Relaxed crystal structures

Ag7Se2S2 (Cm), relaxed in r2SCAN:
{"group": "Cm", "cell": {"a": 9.12, "b": 8.394, "c": 6.08, "beta": 90.51}, "sites": [["Ag", "2a", 0, 0, 0], ["Ag", "2a", 0.0668, 0, 0.5039], ["Ag", "2a", 0.4928, 0, 0.0877], ["Ag", "4b", 0.2323, 0.1938, 0.1875], ["Ag", "4b", 0.3285, 0.3029, 0.6757], ["Se", "2a", 0.3567, 0, 0.4657], ["Se", "2a", 0.8026, 0, 0.3202], ["S", "4b", 0.0809, 0.2691, 0.8607]]}

Ag3O(SO4) (Cc), relaxed in r2SCAN:
{"group": "Cc", "cell": {"a": 8.966, "b": 8.945, "c": 7.182, "beta": 114.37}, "sites": [["Ag", "4a", 0.8, 0.0017, 0.25], ["Ag", "4a", 0.0573, 0.1788, 0.0788], ["Ag", "4a", 0.7519, 0.3572, 1.02], ["S", "4a", -0.0953, 0.6798, 0.0433], ["O", "4a", 0.8165, 0.117, 0.0091], ["O", "4a", 0.7969, 0.7538, 0.133], ["O", "4a", -0.032, 0.7996, -0.047], ["O", "4a", 0.037, 0.6008, 0.2068], ["O", "4a", -0.2007, 0.576, 0.8796]]}

Ag7(SeO4)4 (C2), relaxed in r2SCAN:
{"group": "C2", "cell": {"a": 12.616, "b": 10.858, "c": 5.875, "beta": 89.45}, "sites": [["Ag", "2a", 0, 0.68, 0], ["Ag", "2b", 0, 0.7895, 0.5], ["Ag", "2b", 0, 0.1822, 0.5], ["Ag", "4c", 0.2487, 0.5431, 0.2514], ["Ag", "4c", 0.2536, 0.9256, 0.2378], ["Se", "2a", 0, -0.0125, 0], ["Se", "2b", 0, 0.4797, 0.5], ["Se", "4c", 0.2486, 0.2358, 0.2573], ["O", "4c", 0.078, 0.8944, 0.1491], ["O", "4c", 0.0733, 0.0735, 0.8288], ["O", "4c", 0.0796, 0.3879, 0.6425], ["O", "4c", 0.0709, 0.5733, 0.3334], ["O", "4c", 0.1771, 0.3307, 0.107], ["O", "4c", 0.3243, 0.3181, 0.4306], ["O", "4c", 0.1721, 0.1401, 0.4083], ["O", "4c", 0.3247, 0.1443, 0.098]]}

Ag7(SeO3)4 (P1), relaxed in r2SCAN:
{"group": "P1", "cell": {"a": 4.764, "b": 10.392, "c": 6.922, "alpha": 88.08, "beta": 90.7, "gamma": 90.38}, "sites": [["Ag", "1a", 0.25, 0.083, 0.635], ["Ag", "1a", 0.7791, 0.5994, 0.8236], ["Ag", "1a", 0.7533, 0.9127, 0.3504], ["Ag", "1a", 0.3082, 0.4075, 0.1189], ["Ag", "1a", 0.3139, 0.7539, 0.0778], ["Ag", "1a", 0.7404, 0.2585, 0.393], ["Ag", "1a", 0.7462, 0.2518, 0.8985], ["Se", "1a", 0.2673, 0.0904, 0.1606], ["Se", "1a", 0.774, 0.5921, 0.3071], ["Se", "1a", 0.7408, 0.9122, 0.8153], ["Se", "1a", 0.2765, 0.4197, 0.6506], ["O", "1a", 0.6278, 0.105, 0.1481], ["O", "1a", 0.4146, 0.5931, 0.2953], ["O", "1a", 0.3829, 0.9132, 0.8555], ["O", "1a", 0.6338, 0.402, 0.6295], ["O", "1a", 0.2474, 0.955, 0.3053], ["O", "1a", 0.827, 0.4636, 0.1627], ["O", "1a", 0.7558, 0.0515, 0.6709], ["O", "1a", 0.271, 0.5475, 0.7966], ["O", "1a", 0.2144, 0.207, 0.3299], ["O", "1a", 0.8312, 0.7189, 0.1428], ["O", "1a", 0.7746, 0.7989, 0.6472], ["O", "1a", 0.2197, 0.2945, 0.818]]}

Ag7(SeO4)4 (Pm), relaxed in r2SCAN:
{"group": "Pm", "cell": {"a": 9.99, "b": 7.146, "c": 5.522, "beta": 90.86}, "sites": [["Ag", "2c", 0, 0.25, 0], ["Ag", "2c", 0.4866, 0.2479, 0.4974], ["Ag", "1b", 0.35, 0.5, -0.0099], ["Ag", "1b", 0.8554, 0.5, 0.5034], ["Ag", "1a", 0.6269, 0, 1.0133], ["Se", "1a", 0.3057, 0, 0.9774], ["Se", "1b", 0.1654, 0.5, 0.4738], ["Se", "1b", 0.6743, 0.5, 0.0105], ["Se", "1a", 0.8125, 0, 0.5338], ["O", "1a", 0.138, 0, 0.9768], ["O", "1b", 0.331, 0.5, 0.4266], ["O", "1b", 0.841, 0.5, 0.0614], ["O", "1a", 0.6463, 0, 0.572], ["O", "1a", 0.3734, 0, 0.2511], ["O", "1b", 0.135, 0.5, 0.7682], ["O", "1b", 0.6402, 0.5, 0.7167], ["O", "1a", 0.8456, 0, 0.2434], ["O", "2c", 0.354, 0.1906, 0.8316], ["O", "2c", 0.1008, 0.3094, 0.3524], ["O", "2c", 0.6106, 0.3126, 0.1412], ["O", "2c", 0.8704, 0.1907, 0.6709]]}
